Relaxed point defects in Y4Pt3Si (Pmm2)

Each is one defect in a periodic cell, named by the atoms that it adds and removes. Nearby atoms may have rearranged, and its site needn't be the most stable one. Unless it was free, the lattice is the bulk crystal's, which may come from another functional.

One Pt vacancy (Pt17Si6Y24), relaxed in r2SCAN:
47
Lattice="3.9457 -8.4429 0 0 4.2214 -10.7076 7.8914 4.2214 10.7076" pbc="T T T"
Pt 1.991 -0.003 -8.372
Pt 1.962 4.226 -8.379
Y 3.949 -2.11 -7.808
Y 1.914 0.038 -5.375
Y 5.971 0.038 -5.373
Y 2.033 4.18 -5.378
Pt 3.946 -6.293 -4.789
Pt 7.859 -2.107 -4.769
Pt 3.944 2.069 -4.784
Pt 3.956 -4.143 -2.982
Pt 3.937 -0.079 -2.975
Pt 7.906 0.003 -2.89
Pt 3.954 4.21 -2.908
Y 1.983 -2.119 -2.358
Y 5.913 -2.104 -2.353
Y 1.974 2.112 -2.394
Y 5.913 2.094 -2.361
Y 5.915 6.33 -2.342
Y 3.949 -4.199 -0.018
Y 7.886 -4.222 0.008
Y 3.938 -0.014 0.002
Y 7.898 0.006 0.019
Y 7.894 4.22 0.023
Si 5.92 -6.33 0.655
Si 1.976 -2.112 0.698
Si 5.92 -2.111 0.694
Si 9.865 -2.106 0.699
Si 5.914 2.101 0.701
Si 9.872 2.121 0.669
Pt 5.899 -4.227 2.328
Pt 5.909 0.003 2.308
Pt 9.885 0.005 2.335
Pt 5.92 4.219 2.308
Y 3.949 -2.125 3.01
Y 7.889 -2.112 2.997
Y 3.928 2.113 3.005
Y 7.906 2.108 3.009
Y 7.891 6.344 3.011
Y 5.913 -0.01 5.321
Y 9.807 -0.04 5.33
Y 5.919 4.229 5.32
Pt 7.889 -2.112 5.924
Pt 7.919 2.105 5.941
Pt 7.872 -0.003 7.819
Pt 7.883 4.23 7.794
Y 9.871 -2.092 8.333
Y 7.892 4.215 10.7
